Trigonal MgTlO6Cl from first principles

This crystal was derived from MgTlO6I (P312; itself a constructed crystal) by replacing I by Cl.

We optimised the atoms and lattice with plane-wave r2SCAN in our DFT code, keeping the symmetry. We then ran RPA@r2SCAN (VASP) on the result. For comparison we relaxed it with PBEsol (our DFT code).

Computing times, on virtual CPUs of a shared AMD EPYC server
Method | k-points | One run
r2SCAN (our DFT code) | 7×7×6 | 33 s on 1 CPU
PBEsol (our DFT code) | 7×7×6 | 20 s on 1 CPU
mTASK (VASP) | 7×7×6 | not given
revTPSS (VASP) | 7×7×6 | not given
HSE06 (our DFT code) | 7×7×6 | 56 s on 4 CPUs
RPA@r2SCAN (VASP) | n/a | not given
One run is the wall time to compute the 9-atom cell from scratch, at fixed geometry with those k-points, plus any analysis of its bands, orbitals and charges, which differs between methods. The RPA's time for a cell covers about twenty starts of its program, on the primitive cell and several k-meshes, which count as one run.

A machine-learned potential finds that this structure, once disturbed, distorts and gains at least 267 meV per atom. The RPA's numerical error is about 5 meV per atom in a crystal with a clear gap and 15 in one without, or at times three times that, so it doesn't resolve smaller differences. The density of states is a broadened average over interpolated bands, and can be 20% or more from the value at the Fermi level itself.

The crystal is trigonal (P312). Its primitive cell in POSCAR format:
MgTlO6Cl
1.0
4.9568 0 0
-2.4784 4.2927 0
0 0 4.6012
O Mg Cl Tl
6 1 1 1
Direct
0.3968 0.047 0.7097
0.953 0.3498 0.7097
0.6502 0.6032 0.7097
0.953 0.6032 0.2903
0.6502 0.047 0.2903
0.3968 0.3498 0.2903
0.3333 0.6667 0.5
0.6667 0.3333 0.5
0 0 0

Method | Formation energy (eV/atom) | Volume per atom (Å³) | Bulk modulus (GPa) | Density of states at E_F (states/eV per atom)
r2SCAN | −0.390 | 10.88 | n/a | 0.44
PBEsol | −0.419 | 10.94 | 115 | 0.50
RPA@r2SCAN | −0.325 | n/a | n/a | n/a

It has no band gap in r2SCAN, and the states at the Fermi level are mainly O p. mTASK in the program VASP disagrees on the band gap, giving 0.41 eV. The machine-learned potential MACE-MPA-0 disagrees on the volume per atom, giving 11.85 Å³.

At 0 K, r2SCAN finds no imaginary vibration at the zone centre, though the machine-learned potential MACE-MPA-0 finds it unstable against strain.